Relaxed structures: amorphous Zn57In25Ga18 oxide

A learned potential made each cell by melting and quenching, and DFT then relaxed it at 0 K.

A cell of the glass, with its volume free (Ga8In12O56Zn26), relaxed in r2SCAN+rVV10:
102
Lattice="10.7304 0 0 0 10.7304 0 0 0 10.7304" pbc="T T T"
Zn 9.613 0.633 0.081
Zn 6.816 1.458 0.129
O 8.599 4.896 0.111
In 6.765 9.057 0.224
Zn 4.097 2.945 0.328
O 0.303 7.055 0.489
O 1.982 9.773 0.631
Zn 7.23 6.198 0.685
Ga 9.611 8.223 0.935
O 10.035 2.236 1
O 4.845 9.306 1.133
O 7.803 0.182 1.187
Zn 1.22 2.597 1.206
Ga 8.766 3.568 1.287
O 3.215 6.846 1.443
O 7.174 2.665 1.726
Zn 1.35 6.054 1.742
O 7.795 7.94 1.744
Zn 2.764 8.684 1.928
O 4.211 3.094 2.212
O 1.508 4.198 2.16
O 6.201 5.598 2.263
O 9.942 9.236 2.487
Ga 7.632 1.17 2.889
O 1.367 1.486 2.911
Zn 4.495 6.459 2.862
Zn 5.897 3.774 2.995
O 9.269 3.97 3
Zn 5.254 9.471 2.99
Zn 3.344 1.617 3.067
Zn 8.218 9.072 3.283
Zn 10.459 2.533 3.398
O 0.306 6.548 3.354
In 0.558 10.361 3.413
Zn 2.827 4.164 3.561
O 2.057 8.923 3.659
O 6.835 10.413 3.73
O 4.106 0.098 3.856
O 9.323 0.963 3.876
Zn 6.964 6.42 3.892
Ga 10.17 5.163 4.087
O 5.38 7.862 4.085
O 3.172 5.92 4.241
O 6.687 2.34 4.306
Zn 1.699 7.179 4.575
O 5.769 4.984 4.834
O 8.021 7.949 4.836
O 3.366 2.681 4.865
O 0.463 3.816 5.012
O 8.545 5.377 5.081
In 5.434 0.963 5.245
Zn 2.894 9.887 5.215
Zn 1.52 2.121 5.304
O 1.134 0.252 5.442
In 7.238 3.87 5.793
Zn 4.332 5.952 5.827
In 8.863 0.502 5.873
In 6.226 8.601 5.925
O 0.045 6.558 6.061
Ga 8.934 6.887 6.101
O 2.413 8.232 6.275
O 6.976 10.588 6.448
O 4.489 10.086 6.471
O 8.549 2.416 6.587
Zn 3.528 3.066 6.802
Zn 0.658 8.361 6.936
In 0.755 4.665 6.968
O 2.971 4.954 7.008
O 9.972 9.892 7.013
O 4.952 7.352 7.119
O 5.239 2.192 7.248
O 1.654 2.482 7.309
O 7.805 7.594 7.387
Zn 0.8 0.473 7.573
O 6.575 4.769 7.624
Ga 3.546 8.691 7.768
O 9.617 4.568 8.01
In 5.795 0.272 8.235
Ga 8.978 2.85 8.349
Zn 6.391 6.577 8.368
O 2.076 10.057 8.47
Ga 5.895 3.412 8.632
O 0.011 7.645 8.555
In 8.975 8.936 8.663
O 10.255 1.609 8.926
In 3.092 5.501 9.028
O 4.632 9.507 9.127
Zn 1.145 2.72 9.222
O 2.882 7.507 9.221
O 7.4 2.538 9.299
O 1.191 4.706 9.278
O 7.394 10.192 9.309
O 4.555 4.188 9.656
In 10.047 5.926 9.656
Zn 1.152 8.637 9.924
O 5.039 1.384 10.073
O 8.544 7.464 10.142
In 3.273 0.074 10.167
O 5.94 7.081 10.174
O 10.072 9.621 10.393
O 2.389 2.022 10.527
Zn 4.208 7.723 10.673

A cell of the glass, with its volume free (Ga9In11O56Zn26), relaxed in r2SCAN+rVV10:
102
Lattice="10.8639 0 0 0 10.8639 0 0 0 10.8639" pbc="T T T"
O 2.288 4.673 0.103
O 10.051 5.296 0.36
Zn 2.959 10.298 0.428
Ga 3.25 3.066 0.478
O 10.659 8.645 0.51
O 8.155 2.706 0.574
O 6.779 5.23 0.711
Zn 6.866 7.196 0.704
Zn 8.821 9.333 0.743
O 2.617 7.96 0.834
O 10.392 1.461 1.11
Zn 8.662 4.529 1.335
Zn 10.097 6.848 1.334
Zn 5.832 10.156 1.303
O 4.92 2.981 1.46
O 7.694 10.721 1.516
Ga 8.709 1.354 1.745
O 5.549 8.257 1.677
O 8.384 7.658 1.946
Zn 1.128 1.236 2.021
Zn 2.138 5.014 2.025
Ga 3.965 7.471 2.039
O 3.941 5.651 2.234
O 2.351 10.567 2.235
O 2.322 2.839 2.29
In 1.176 8.874 2.3
In 5.815 4.64 2.511
O 5.134 0.354 2.873
O 10.285 10.054 2.924
O 0.057 7.371 3.082
O 8.023 4.495 3.159
O 0.697 4.876 3.192
In 3.928 2.126 3.395
O 8.607 1.702 3.637
O 3.184 8.163 3.605
In 9.074 8.495 3.712
Zn 3.844 9.982 3.735
O 0.525 1.589 4.017
In 6.714 0.869 4.093
O 5.696 2.996 4.089
Ga 1.092 3.356 4.173
O 5.829 6.025 4.222
Ga 9.861 0.371 4.297
Zn 7.726 5.915 4.503
Ga 0.019 6.073 4.493
O 8.091 10.108 4.649
Zn 8.771 3.418 4.69
O 3.251 0.67 4.908
Zn 4.559 7.454 4.897
O 2.797 3.618 4.986
O 9.224 6.871 5.06
O 10.541 4.052 5.308
O 5.112 9.269 5.295
Zn 1.451 0.511 5.506
In 5.38 4.445 5.615
O 10.692 10.36 5.727
O 1.143 6.633 5.838
O 7.516 4.371 6.016
O 6.199 0.817 6.094
Zn 6.793 9.617 6.135
Zn 2.501 5.392 6.214
Zn 4.43 10.859 6.376
O 4.36 6.232 6.473
O 9.008 1.921 6.807
Zn 2.993 2.572 6.789
O 1.208 1.695 7.046
O 4.863 3.215 7.156
In 10.697 3.344 7.3
In 9.598 10.736 7.442
In 6.962 2.193 7.473
Zn 0.14 6.812 7.465
O 2.12 4.236 7.696
Ga 8.045 5.136 7.681
O 7.782 9.785 7.711
O 7.123 6.734 7.783
O 9.857 5.264 7.876
O 3.483 0.548 7.96
Ga 5.281 7.028 7.988
O 5.159 8.85 8.118
O 10.206 8.485 8.223
Zn 3.843 4.444 8.569
Zn 8.336 8.07 8.568
O 7.386 3.817 8.759
Zn 3.59 9.533 8.805
In 1.357 1.075 9.079
O 10.229 0.385 9.311
O 6.53 1.194 9.277
O 0.2 3.022 9.338
O 4.446 6.127 9.336
O 1.176 6.779 9.281
Zn 6.521 10.046 9.322
Zn 4.557 1.206 9.458
O 1.876 9.775 9.556
Ga 0.517 8.499 9.686
O 4.411 3.117 9.819
Zn 0.525 4.866 9.918
Zn 9.666 2.073 10.229
Zn 2.841 6.539 10.313
O 7.529 8.585 10.273
In 6.371 3.335 10.524
O 4.741 10.351 10.526
O 2.533 1.408 10.757

A cell of the glass, with its volume free (Ga8In12O57Zn27), relaxed in r2SCAN+rVV10:
104
Lattice="10.8499 0 0 0 10.8499 0 0 0 10.8499" pbc="T T T"
In 4.187 2.586 0.086
O 5.665 9.657 0.081
O 7.782 2.326 0.251
O 10.744 1.162 0.451
In 6.839 4.37 0.458
Zn 7.034 8.134 0.593
O 2.838 5.699 0.722
O 5.797 6.337 0.813
O 8.089 10.011 0.804
O 8.553 5.243 1.15
Zn 9.83 10.535 1.228
Zn 0.867 2.51 1.345
O 3.768 8.453 1.502
O 3.982 0.968 1.555
O 5.48 3.282 1.657
O 0.627 4.415 1.757
Zn 4.896 10.022 1.84
Ga 1.993 8.929 1.857
O 0.136 9.252 2.157
Zn 5.051 7.204 2.45
Zn 9.679 4.68 2.541
O 7.057 8.087 2.5
In 2.254 5.392 2.793
Zn 7.711 9.885 2.779
Zn 5.63 1.714 2.88
Ga 2.914 1.061 3.088
O 1.19 1.772 3.148
O 9.195 0.236 3.205
O 1.805 7.432 3.192
Zn 5.663 4.317 3.282
O 2.405 10.135 3.332
O 5.989 10.709 3.338
Zn 10.712 7.783 3.421
O 4.228 5.542 3.467
O 9.617 6.311 3.754
Zn 7.821 7.058 3.87
In 0.323 10.677 3.923
O 4.01 2.093 4.115
Zn 8.562 1.734 4.199
O 6.737 2.741 4.231
O 4.868 8.016 4.246
O 9.36 3.57 4.291
O 6.791 5.467 4.506
O 1.537 4.57 4.646
Zn 2.911 8.347 4.594
Zn 0.986 2.705 4.97
O 10.677 8.94 5.046
Zn 10.465 5.241 5.164
In 5.631 9.718 5.207
Ga 7.794 4.076 5.35
O 7.461 8.552 5.32
In 5.011 6.291 5.455
O 0.917 0.802 5.684
Zn 8.973 9.682 5.827
O 8.913 0.758 5.927
In 4.954 2.499 5.883
O 3.603 9.667 5.895
O 3.134 6.962 6.171
O 4.463 4.475 6.494
O 8.753 5.226 6.513
O 5.845 0.567 6.559
In 2.288 5.093 6.642
Zn 8.034 7.041 6.728
Zn 0.276 7.962 6.71
O 6.851 3.173 6.813
O 0.407 6.073 6.772
O 0.492 3.227 6.865
In 2.231 10.738 7.04
Zn 7.556 1.243 7.245
Zn 10.393 1.494 7.184
O 6.188 6.702 7.332
O 3.5 1.747 7.358
O 9.283 8.384 7.381
Zn 3.379 8.16 7.667
Zn 10.251 4.685 7.774
O 1.515 8.827 7.891
In 6.097 4.683 8.094
Ga 4.8 0.605 8.152
O 1.093 0.936 8.504
Zn 1.97 2.724 8.48
O 3.866 9.973 8.55
O 8.901 1.525 8.574
O 2.35 4.624 8.643
O 7.16 9.968 8.623
Zn 6.12 8.16 8.817
Ga 8.758 9.072 9.018
O 4.306 7.448 9.34
O 7.811 4.558 9.361
O 5.443 1.553 9.575
O 10.406 3.923 9.553
Zn 0.805 8.237 9.64
Ga 8.881 2.931 9.748
O 7.887 7.573 9.778
O 5.027 4.401 9.904
O 10.252 9.654 9.85
Ga 0.738 0.11 10.079
O 0.089 6.6 10.141
Zn 9.106 6.036 10.291
In 7.036 0.423 10.408
Zn 3.826 9.195 10.372
In 1.251 4.883 10.452
Ga 4.316 6.045 10.568
O 2.18 2.784 10.677
O 1.898 9.603 10.825

A cell of the glass, with its volume free (Ga8In12O56Zn26), relaxed in r2SCAN+rVV10:
102
Lattice="10.7559 0 0 0 10.7559 0 0 0 10.7559" pbc="T T T"
In 4.935 1.352 0.165
O 9.81 4.297 0.175
O 0.56 10.255 0.281
Zn 2.713 3.509 0.639
Zn 7.922 0.158 0.941
O 9.217 1.722 0.885
O 10.306 7.373 0.914
O 1.233 2.174 1.07
O 3.388 0.029 1.162
O 3.216 7 1.431
Zn 8.249 7.447 1.486
O 4.272 2.851 1.573
Zn 1.271 6.682 1.654
Zn 10.516 9.189 1.764
In 5.852 4.267 1.891
O 1.539 4.724 1.867
O 5.545 8.709 1.889
O 6.156 0.66 2.008
In 10.505 3.542 1.962
O 8.544 9.312 2.149
O 6.928 6.216 2.336
Ga 4.723 10.263 2.41
In 2.126 1.043 2.579
O 7.325 3.132 2.801
In 4.827 7.064 2.962
O 9.624 5.022 3.326
O 0.625 7.556 3.304
O 0.652 10.392 3.285
Zn 2.831 4.46 3.357
O 4.623 5.079 3.404
Ga 6.634 1.555 3.621
O 10.473 2.307 3.649
O 3.676 0.105 3.812
Zn 7.625 9.081 3.806
O 2.473 2.571 4.045
Zn 1.803 8.892 4.027
Zn 8.746 3.184 4.227
In 7.818 5.883 4.214
Ga 0.146 6.054 4.245
O 3.586 8.103 4.29
Ga 10.12 0.489 4.422
O 8.331 1.211 4.439
O 6.305 10.392 4.568
O 6.74 7.577 4.699
O 1.604 5.088 4.779
O 5.804 2.36 5.114
Zn 0.849 2.922 5.093
Zn 4.595 9.62 5.214
O 9.108 9.742 5.233
In 3.87 1.929 5.423
O 7.97 4.347 5.597
O 9.702 6.632 5.566
Ga 7.601 0.042 5.929
O 0.332 1.022 6.023
O 1.403 8.754 5.979
Zn 3.063 7.502 6.136
Zn 10.211 8.444 6.103
O 3.739 0.226 6.593
O 10.714 3.807 6.603
Zn 6.494 7.77 6.642
Zn 6.805 3.178 6.722
Zn 1.742 4.672 6.696
Zn 1.779 10.497 6.662
O 4.662 8.352 6.804
O 2.932 3.105 7.044
O 7.832 1.484 7.085
In 9.156 5.271 7.174
O 2.27 6.339 7.402
O 6.945 9.709 7.369
In 9.871 2.107 7.602
O 5.808 4.521 7.706
O 7.691 6.74 7.742
Zn 4.849 9.941 7.908
O 10.279 8.381 8.128
Zn 2.321 1.701 8.433
O 8.57 3.664 8.421
Ga 1.023 7.236 8.43
In 4.126 4.049 8.62
O 1.849 10.604 8.612
Zn 7.607 0.279 8.779
O 10.613 5.818 8.771
Zn 8.413 8.184 8.9
O 9.594 0.609 9.069
Zn 0.087 9.888 9.135
O 0.643 2.449 9.191
Zn 6.578 5.694 9.196
Zn 0.665 4.286 9.639
O 3.632 2.353 9.675
O 4.994 6.875 9.727
O 2.072 7.94 9.777
O 4.684 10.061 9.794
O 2.66 4.934 9.908
O 6.846 1.415 10.158
O 7.701 9.556 10.161
Zn 2.635 9.833 10.305
In 8.058 3.114 10.383
Zn 9.545 6.134 10.432
Ga 3.3 6.673 10.387
O 7.751 6.923 10.391
Ga 10.744 1.273 10.633
O 6.338 4.275 10.617
In 5.942 8.514 10.563

A cell of the glass, with its volume free (Ga9In11O57Zn27), relaxed in r2SCAN+rVV10:
104
Lattice="10.8779 0 0 0 10.8779 0 0 0 10.8779" pbc="T T T"
O 6.345 1.364 0.037
In 4.771 8.306 0.035
Zn 7.72 2.684 0.178
O 10.318 5.178 0.223
In 9.811 0.19 0.389
O 2.874 0.525 0.412
O 6.288 6.967 0.418
Zn 7.846 8.149 0.611
Zn 4.711 0.974 1.026
O 4.464 3.142 1.042
O 8.02 10.075 0.995
O 9.489 2.116 1.055
Ga 0.028 3.365 1.099
O 2.957 8.194 1.137
Zn 2.132 6.473 1.236
O 0.429 10.054 1.412
O 5.165 9.846 1.464
O 7.607 3.93 1.639
Zn 6.918 5.765 1.708
Ga 10.023 6.014 1.83
Zn 1.75 0.536 2.046
O 8.506 6.98 2.139
O 1.321 2.424 2.227
Zn 2.97 3.445 2.254
O 0.575 7.045 2.362
Zn 6.786 10.359 2.522
In 5.85 3.23 2.654
O 10.489 4.426 2.71
O 2.742 5.322 2.691
Zn 3.848 9.066 2.674
O 5.893 1.118 2.947
Zn 8.836 3.076 2.994
Zn 0.486 8.915 2.973
O 5.833 5.31 3.191
O 2.313 10.068 3.376
Zn 4.194 6.104 3.668
O 4.043 2.837 3.78
Zn 1.125 5.541 3.78
Zn 8.502 7.823 3.895
O 7.344 9.43 4.102
O 9.86 2.009 4.229
Zn 0.808 2.495 4.244
O 4.395 7.962 4.173
O 7.198 3.146 4.364
O 10.057 8.898 4.394
Ga 2.916 10.615 5.039
In 5.872 1.419 5.063
Zn 6.469 4.938 5.064
O 1.729 4.019 5.192
O 1.449 6.88 5.241
O 1.929 1.256 5.318
O 7.489 6.777 5.277
Ga 3.554 3.617 5.355
In 6.047 8.534 5.502
Zn 8.784 10.178 5.459
O 9.835 4.845 5.646
O 4.466 5.273 5.564
O 4.718 10.51 5.566
Zn 3.135 7.673 5.711
In 8.873 2.836 5.889
Zn 0.307 8.399 5.943
O 7.744 0.965 6.022
O 4.694 2.596 6.386
O 2.293 9.401 6.353
Ga 8.692 6.044 6.52
In 0.767 5.358 6.585
O 7.47 4.31 6.703
O 10.389 10.068 6.821
In 0.88 0.743 7.029
O 4.677 7.821 7.02
O 7.505 9.174 6.96
O 10.209 7.112 7.194
O 10.388 2.242 7.281
Zn 4.48 5.824 7.443
Zn 7.276 0.151 7.695
In 4.058 9.837 7.81
O 2.534 5.617 7.855
Zn 4.297 1.954 8.105
O 2.616 0.674 8.208
O 5.469 0.439 8.346
O 8.031 6.192 8.367
Ga 7.119 4.543 8.496
O 0.181 4.738 8.531
Zn 7.359 8.026 8.538
In 10.152 9.416 8.749
O 5.377 4.885 8.891
Zn 10.046 3.037 8.965
Zn 2.374 7.128 9.077
O 8.56 0.074 9.306
O 3.143 2.975 9.304
Ga 1.853 4.352 9.318
O 8.218 3.398 9.371
In 10.047 6.413 9.379
O 3.311 8.771 9.439
O 0.701 7.958 9.609
O 6.213 9.122 9.636
O 0.488 0.057 9.74
Ga 2.023 1.378 9.883
O 8.938 8.144 9.883
O 0.785 2.857 10.276
Ga 6.956 10.665 10.294
Zn 4.391 4.232 10.388
O 2.687 5.535 10.509
Zn 1.756 9.37 10.798

A cell of the glass, with its volume free (Ga8In12O56Zn26), relaxed in r2SCAN+rVV10:
102
Lattice="10.7293 0 0 0 10.7293 0 0 0 10.7293" pbc="T T T"
O 4.366 1.846 0.032
Zn 7.036 10.002 0.04
O 1.929 3.637 0.227
O 3.021 6.854 0.217
O 9.485 3.375 0.266
O 2.536 10.118 0.426
O 7.71 1.077 0.657
O 5.444 4.447 0.748
In 1.497 8.159 0.814
Zn 9.836 5.345 0.998
O 5.734 7.434 1.041
O 5.396 10.107 0.967
O 0.106 0.54 1.156
O 7.904 5.729 1.317
Zn 5.857 1.29 1.433
In 0.335 2.636 1.448
O 8.453 8.951 1.384
In 3.534 3.177 1.483
O 0.356 6.839 1.95
Ga 1.926 0.128 2.013
In 4.2 6.378 1.973
Ga 6.69 4.58 2.202
In 8.918 0.214 2.268
O 2.106 1.906 2.504
O 10.583 4.331 2.535
In 7.376 7.47 2.502
O 1.187 9.267 2.684
O 3.091 4.818 2.757
O 4.909 2.305 2.884
Zn 5.267 9.873 2.875
Zn 1.212 5.523 3.133
O 7.468 3.344 3.195
O 6.963 0.417 3.333
O 9.929 1.706 3.343
O 5.909 5.906 3.348
Zn 10.339 8.101 3.29
O 3.475 10.481 3.407
Zn 9.279 3.505 3.651
O 3.663 7.46 3.765
O 8.858 6.966 3.932
O 6.243 8.536 3.983
Zn 3.46 1.545 4.124
O 9.452 9.828 4.222
Zn 6.365 2.141 4.253
In 2.388 8.941 4.401
Zn 3.422 4.518 4.673
Ga 5.204 7.134 4.809
O 1.52 5.035 5.008
Zn 10.002 0.894 5.058
O 0.777 7.796 5.088
In 7.395 10.025 5.101
O 3.143 2.783 5.502
O 9.633 3.919 5.517
In 8.907 5.862 5.611
O 4.556 5.613 5.821
O 5.764 0.318 5.926
Zn 0.987 3.408 5.883
Zn 9.998 8.7 5.868
O 6.544 3.051 6.051
O 2.578 10.028 6.181
Zn 1.274 6.329 6.334
O 8.465 0.884 6.369
O 0.528 1.575 6.375
O 5.122 8.056 6.53
O 8.176 8.681 6.509
Zn 8.484 2.838 6.728
Ga 5.822 4.589 6.766
O 7.214 5.809 6.801
In 4.436 10.001 7.082
Ga 1.33 0.14 7.219
O 10.159 6.487 7.25
Zn 6.146 1.578 7.389
Zn 3.331 2.862 7.475
O 0.01 9.577 7.471
Zn 4.101 6.707 7.695
O 1.631 3.762 7.945
In 7.006 7.689 7.898
Zn 8.875 10.444 7.928
O 2.191 6.739 8.028
O 4.262 1.269 8.07
O 4.668 4.237 8.201
O 9.299 3.681 8.282
Zn 0.582 7.888 8.407
Zn 0.233 2.518 8.486
Ga 9.497 5.433 8.719
O 1.75 0.779 8.914
O 6.943 2.376 8.977
O 9.712 1.095 9.129
O 5.44 6.938 9.076
O 4.13 9.555 9.067
O 7.779 9.342 9.159
O 8.193 6.591 9.415
In 1.977 5.182 9.592
Zn 5.37 3.215 9.732
Ga 3.493 0.455 9.768
Ga 8.469 2.211 10.02
O 0.047 5.882 9.98
O 0.111 8.729 10.087
Zn 0.342 10.694 10.07
Zn 9.001 8.144 10.369
Zn 4.634 8.346 10.427
Zn 6.528 6.05 10.488
